Relaxed structures from a DFT study of the reaction SiCl2(g) + H* → SiHCl2* (insertion in a surface bond) at a surface Si atom on H-covered Si(001)-2×1, strained by −1.5% in its plane

They can include metastable forms and reference structures, such as a clean host or a free molecule. Learned potentials proposed many of the starting structures, and made any amorphous part.

A slab (Cl2H48Si113), relaxed in r2SCAN+rVV10 with the first 64 atoms held:
163
Lattice="15.1441 0 0 0 15.1441 0 0 0 25" pbc="T T F"
H 1.893 0.771 6
H 5.679 0.771 6
H 9.465 0.771 6
H 13.251 0.771 6
H 1.893 3.015 6
H 5.679 3.015 6
H 9.465 3.015 6
H 13.251 3.015 6
H 1.893 4.557 6
H 5.679 4.557 6
H 9.465 4.557 6
H 13.251 4.557 6
H 1.893 6.801 6
H 5.679 6.801 6
H 9.465 6.801 6
H 13.251 6.801 6
H 1.893 8.343 6
H 5.679 8.343 6
H 9.465 8.343 6
H 13.251 8.343 6
H 1.893 10.587 6
H 5.679 10.587 6
H 9.465 10.587 6
H 13.251 10.587 6
H 1.893 12.129 6
H 5.679 12.129 6
H 9.465 12.129 6
H 13.251 12.129 6
H 1.893 14.373 6
H 5.679 14.373 6
H 9.465 14.373 6
H 13.251 14.373 6
Si 1.893 1.893 6.98
Si 5.679 1.893 6.98
Si 9.465 1.893 6.98
Si 13.251 1.893 6.98
Si 1.893 5.679 6.98
Si 5.679 5.679 6.98
Si 9.465 5.679 6.98
Si 13.251 5.679 6.98
Si 1.893 9.465 6.98
Si 5.679 9.465 6.98
Si 9.465 9.465 6.98
Si 13.251 9.465 6.98
Si 1.893 13.251 6.98
Si 5.679 13.251 6.98
Si 9.465 13.251 6.98
Si 13.251 13.251 6.98
Si 0 1.893 8.354
Si 3.786 1.893 8.354
Si 7.572 1.893 8.354
Si 11.358 1.893 8.354
Si 0 5.679 8.354
Si 3.786 5.679 8.354
Si 7.572 5.679 8.354
Si 11.358 5.679 8.354
Si 0 9.465 8.354
Si 3.786 9.465 8.354
Si 7.572 9.465 8.354
Si 11.358 9.465 8.354
Si 0 13.251 8.354
Si 3.786 13.251 8.354
Si 7.572 13.251 8.354
Si 11.358 13.251 8.354
Si 3.82 0 9.726
Si 7.538 0 9.726
Si 11.39 0 9.724
Si 15.113 0 9.724
Si 3.82 3.787 9.728
Si 7.538 3.787 9.727
Si 11.388 3.785 9.723
Si 15.114 3.785 9.722
Si 3.82 7.572 9.73
Si 7.538 7.572 9.73
Si 11.387 7.572 9.726
Si 15.115 7.572 9.726
Si 3.821 11.357 9.728
Si 7.538 11.357 9.727
Si 11.388 11.359 9.723
Si 15.114 11.359 9.722
Si 1.893 0 11.018
Si 9.465 0 11.018
Si 1.894 3.785 11.02
Si 9.464 3.785 11.02
Si 1.895 7.572 11.026
Si 9.463 7.572 11.026
Si 1.894 11.359 11.019
Si 9.464 11.359 11.02
Si 5.679 0 11.182
Si 13.251 0 11.171
Si 5.679 3.79 11.185
Si 13.251 3.778 11.165
Si 5.679 7.572 11.189
Si 13.251 7.572 11.171
Si 5.679 11.354 11.185
Si 13.251 11.366 11.165
Si 1.892 1.892 12.353
Si 9.466 1.892 12.353
Si 1.89 5.676 12.359
Si 9.468 5.676 12.359
Si 1.89 9.468 12.358
Si 9.468 9.468 12.358
Si 1.892 13.252 12.353
Si 9.466 13.252 12.353
Si 5.679 1.895 12.596
Si 13.251 1.89 12.583
Si 5.679 5.681 12.608
Si 13.251 5.669 12.569
Si 5.68 9.463 12.608
Si 13.251 9.475 12.569
Si 5.679 13.249 12.596
Si 13.251 13.254 12.583
Si 0.096 1.89 13.847
Si 11.262 1.89 13.848
Si 0.085 5.669 13.842
Si 11.273 5.669 13.842
Si 0.085 9.476 13.842
Si 11.273 9.475 13.841
Si 0.096 13.254 13.848
Si 11.262 13.254 13.848
Si 3.682 1.894 13.855
Si 7.676 1.894 13.855
Si 3.681 5.664 13.867
Si 7.678 5.665 13.868
Si 3.681 9.48 13.866
Si 7.678 9.48 13.867
Si 3.683 13.251 13.855
Si 7.676 13.25 13.855
Si 0.688 0 15.093
Si 3.09 0 15.096
Si 8.268 0 15.096
Si 10.67 0 15.093
Si 0.677 3.782 15.093
Si 3.077 3.775 15.11
Si 8.281 3.775 15.11
Si 10.681 3.782 15.093
Si 0.632 7.572 15.078
Si 3.044 7.572 15.058
Si 8.314 7.573 15.061
Si 10.726 7.572 15.078
Si 0.677 11.362 15.093
Si 3.077 11.369 15.11
Si 8.281 11.369 15.11
Si 10.681 11.362 15.094
Si 5.673 7.574 16.215
H 0.127 0 16.476
H 3.646 0 16.481
H 7.712 0 16.481
H 11.231 0.001 16.476
H 0.111 3.783 16.474
H 3.621 3.76 16.497
H 7.737 3.759 16.497
H 11.248 3.783 16.474
H 0.088 7.572 16.468
H 3.471 7.573 16.51
H 7.891 7.573 16.513
H 11.271 7.573 16.467
H 0.111 11.361 16.474
H 3.622 11.384 16.496
H 7.736 11.383 16.497
H 11.248 11.361 16.474
Cl 5.674 5.928 17.523
Cl 5.675 9.21 17.536

A slab (Cl2H48Si113), relaxed in r2SCAN+rVV10 with the first 64 atoms held:
163
Lattice="15.1441 0 0 0 15.1441 0 0 0 25" pbc="T T F"
H 1.893 0.771 6
H 5.679 0.771 6
H 9.465 0.771 6
H 13.251 0.771 6
H 1.893 3.015 6
H 5.679 3.015 6
H 9.465 3.015 6
H 13.251 3.015 6
H 1.893 4.557 6
H 5.679 4.557 6
H 9.465 4.557 6
H 13.251 4.557 6
H 1.893 6.801 6
H 5.679 6.801 6
H 9.465 6.801 6
H 13.251 6.801 6
H 1.893 8.343 6
H 5.679 8.343 6
H 9.465 8.343 6
H 13.251 8.343 6
H 1.893 10.587 6
H 5.679 10.587 6
H 9.465 10.587 6
H 13.251 10.587 6
H 1.893 12.129 6
H 5.679 12.129 6
H 9.465 12.129 6
H 13.251 12.129 6
H 1.893 14.373 6
H 5.679 14.373 6
H 9.465 14.373 6
H 13.251 14.373 6
Si 1.893 1.893 6.98
Si 5.679 1.893 6.98
Si 9.465 1.893 6.98
Si 13.251 1.893 6.98
Si 1.893 5.679 6.98
Si 5.679 5.679 6.98
Si 9.465 5.679 6.98
Si 13.251 5.679 6.98
Si 1.893 9.465 6.98
Si 5.679 9.465 6.98
Si 9.465 9.465 6.98
Si 13.251 9.465 6.98
Si 1.893 13.251 6.98
Si 5.679 13.251 6.98
Si 9.465 13.251 6.98
Si 13.251 13.251 6.98
Si 0 1.893 8.354
Si 3.786 1.893 8.354
Si 7.572 1.893 8.354
Si 11.358 1.893 8.354
Si 0 5.679 8.354
Si 3.786 5.679 8.354
Si 7.572 5.679 8.354
Si 11.358 5.679 8.354
Si 0 9.465 8.354
Si 3.786 9.465 8.354
Si 7.572 9.465 8.354
Si 11.358 9.465 8.354
Si 0 13.251 8.354
Si 3.786 13.251 8.354
Si 7.572 13.251 8.354
Si 11.358 13.251 8.354
Si 3.821 0 9.726
Si 7.538 0 9.726
Si 11.392 0 9.723
Si 15.115 0 9.723
Si 3.82 3.786 9.727
Si 7.535 3.787 9.728
Si 11.387 3.786 9.723
Si 15.116 3.785 9.722
Si 3.82 7.572 9.73
Si 7.536 7.572 9.73
Si 11.386 7.572 9.727
Si 15.117 7.572 9.725
Si 3.82 11.358 9.727
Si 7.535 11.357 9.728
Si 11.387 11.358 9.723
Si 15.116 11.359 9.722
Si 1.895 0 11.019
Si 9.467 0 11.015
Si 1.895 3.787 11.021
Si 9.462 3.786 11.02
Si 1.895 7.572 11.026
Si 9.46 7.572 11.027
Si 1.895 11.357 11.021
Si 9.462 11.358 11.02
Si 5.68 0 11.182
Si 13.254 0 11.17
Si 5.676 3.79 11.187
Si 13.252 3.777 11.162
Si 5.679 7.572 11.191
Si 13.252 7.572 11.167
Si 5.676 11.354 11.187
Si 13.252 11.367 11.162
Si 1.895 1.893 12.353
Si 9.468 1.891 12.351
Si 1.898 5.677 12.359
Si 9.461 5.677 12.362
Si 1.898 9.468 12.359
Si 9.46 9.467 12.363
Si 1.895 13.251 12.353
Si 9.468 13.253 12.351
Si 5.678 1.895 12.597
Si 13.256 1.89 12.581
Si 5.665 5.682 12.612
Si 13.258 5.668 12.563
Si 5.665 9.462 12.612
Si 13.257 9.476 12.563
Si 5.678 13.25 12.597
Si 13.256 13.254 12.581
Si 0.099 1.891 13.848
Si 11.267 1.888 13.843
Si 0.089 5.67 13.836
Si 11.279 5.662 13.831
Si 0.089 9.474 13.836
Si 11.279 9.482 13.832
Si 0.099 13.253 13.848
Si 11.267 13.256 13.844
Si 3.683 1.895 13.858
Si 7.678 1.891 13.851
Si 3.674 5.684 13.884
Si 7.662 5.651 13.875
Si 3.673 9.46 13.884
Si 7.662 9.492 13.875
Si 3.683 13.249 13.858
Si 7.678 13.253 13.851
Si 8.355 7.571 15.001
Si 0.689 0 15.093
Si 3.091 0 15.097
Si 8.272 0 15.095
Si 10.673 0 15.091
Si 0.68 3.785 15.091
Si 3.081 3.78 15.108
Si 8.29 3.766 15.113
Si 10.688 3.78 15.089
Si 0.642 7.572 15.069
Si 3.032 7.572 15.112
Si 10.741 7.572 15.059
Si 0.68 11.359 15.091
Si 3.081 11.364 15.108
Si 8.29 11.378 15.113
Si 10.688 11.364 15.089
H 0.074 7.572 16.449
H 0.128 0 16.476
H 3.646 0 16.482
H 7.716 0 16.48
H 11.235 0 16.474
H 7.758 3.737 16.502
H 0.112 3.785 16.471
H 3.62 3.759 16.498
H 11.255 3.785 16.47
H 3.486 7.572 16.523
H 7.962 7.57 16.519
H 11.239 7.571 16.465
H 0.112 11.358 16.471
H 3.62 11.386 16.498
H 7.758 11.406 16.503
H 11.254 11.36 16.47
Cl 5.743 5.93 17.261
Cl 5.743 9.216 17.256
Si 6.876 7.573 17.974

A slab (Cl2H48Si113), relaxed in r2SCAN+rVV10 with the first 64 atoms held:
163
Lattice="15.1441 0 0 0 15.1441 0 0 0 25" pbc="T T F"
H 1.893 0.771 6
H 5.679 0.771 6
H 9.465 0.771 6
H 13.251 0.771 6
H 1.893 3.015 6
H 5.679 3.015 6
H 9.465 3.015 6
H 13.251 3.015 6
H 1.893 4.557 6
H 5.679 4.557 6
H 9.465 4.557 6
H 13.251 4.557 6
H 1.893 6.801 6
H 5.679 6.801 6
H 9.465 6.801 6
H 13.251 6.801 6
H 1.893 8.343 6
H 5.679 8.343 6
H 9.465 8.343 6
H 13.251 8.343 6
H 1.893 10.587 6
H 5.679 10.587 6
H 9.465 10.587 6
H 13.251 10.587 6
H 1.893 12.129 6
H 5.679 12.129 6
H 9.465 12.129 6
H 13.251 12.129 6
H 1.893 14.373 6
H 5.679 14.373 6
H 9.465 14.373 6
H 13.251 14.373 6
Si 1.893 1.893 6.98
Si 5.679 1.893 6.98
Si 9.465 1.893 6.98
Si 13.251 1.893 6.98
Si 1.893 5.679 6.98
Si 5.679 5.679 6.98
Si 9.465 5.679 6.98
Si 13.251 5.679 6.98
Si 1.893 9.465 6.98
Si 5.679 9.465 6.98
Si 9.465 9.465 6.98
Si 13.251 9.465 6.98
Si 1.893 13.251 6.98
Si 5.679 13.251 6.98
Si 9.465 13.251 6.98
Si 13.251 13.251 6.98
Si 0 1.893 8.354
Si 3.786 1.893 8.354
Si 7.572 1.893 8.354
Si 11.358 1.893 8.354
Si 0 5.679 8.354
Si 3.786 5.679 8.354
Si 7.572 5.679 8.354
Si 11.358 5.679 8.354
Si 0 9.465 8.354
Si 3.786 9.465 8.354
Si 7.572 9.465 8.354
Si 11.358 9.465 8.354
Si 0 13.251 8.354
Si 3.786 13.251 8.354
Si 7.572 13.251 8.354
Si 11.358 13.251 8.354
Si 3.818 0 9.725
Si 7.54 0 9.726
Si 11.392 0 9.725
Si 15.111 0 9.726
Si 3.817 3.786 9.725
Si 7.539 3.786 9.725
Si 11.392 3.786 9.725
Si 15.112 3.786 9.725
Si 3.818 7.572 9.726
Si 7.541 7.572 9.727
Si 11.39 7.572 9.728
Si 15.111 7.572 9.727
Si 3.817 11.358 9.725
Si 7.539 11.358 9.725
Si 11.392 11.357 9.726
Si 15.112 11.358 9.725
Si 1.893 0 11.02
Si 9.467 0 11.017
Si 1.893 3.786 11.021
Si 9.466 3.783 11.017
Si 1.892 7.572 11.021
Si 9.464 7.572 11.025
Si 1.893 11.358 11.021
Si 9.465 11.36 11.018
Si 5.678 0 11.176
Si 13.251 0 11.179
Si 5.678 3.784 11.176
Si 13.253 3.784 11.177
Si 5.68 7.572 11.177
Si 13.25 7.572 11.181
Si 5.678 11.36 11.176
Si 13.253 11.36 11.177
Si 1.893 1.893 12.355
Si 9.468 1.892 12.352
Si 1.893 5.679 12.355
Si 9.471 5.675 12.356
Si 1.892 9.465 12.355
Si 9.47 9.469 12.358
Si 1.893 13.251 12.355
Si 9.468 13.252 12.352
Si 5.679 1.892 12.589
Si 13.251 1.893 12.592
Si 5.673 5.678 12.587
Si 13.253 5.675 12.59
Si 5.673 9.466 12.588
Si 13.253 9.468 12.59
Si 5.678 13.252 12.589
Si 13.251 13.251 12.592
Si 7.673 1.892 13.847
Si 7.666 5.654 13.848
Si 7.673 13.252 13.846
Si 0.1 1.893 13.854
Si 3.687 1.893 13.853
Si 11.258 1.895 13.854
Si 0.101 5.678 13.855
Si 3.685 5.678 13.856
Si 11.263 5.67 13.857
Si 0.1 9.466 13.856
Si 3.684 9.466 13.856
Si 7.664 9.491 13.852
Si 11.263 9.474 13.856
Si 11.258 13.249 13.854
Si 0.1 13.251 13.854
Si 3.687 13.252 13.853
Si 8.311 7.571 15.011
Si 0.693 0 15.096
Si 3.094 0 15.096
Si 8.264 0 15.091
Si 10.665 0 15.094
Si 0.693 3.785 15.098
Si 3.095 3.784 15.098
Si 8.264 3.772 15.108
Si 10.666 3.782 15.11
Si 0.692 7.572 15.098
Si 3.095 7.572 15.098
Si 10.708 7.572 15.098
Si 0.692 11.359 15.098
Si 3.094 11.36 15.098
Si 8.264 11.373 15.11
Si 10.667 11.362 15.11
H 7.663 7.566 16.439
H 0.135 0 16.481
H 3.653 0 16.48
H 7.703 0 16.474
H 11.221 0 16.479
H 0.135 3.785 16.482
H 3.654 3.786 16.481
H 7.677 3.757 16.477
H 11.233 3.772 16.489
H 0.135 7.571 16.482
H 3.655 7.573 16.482
H 11.257 7.574 16.478
H 0.135 11.359 16.482
H 3.654 11.359 16.481
H 7.679 11.393 16.479
H 11.234 11.371 16.488
Cl 9.264 5.942 18.249
Cl 9.254 9.204 18.243
Si 7.912 7.569 18.272
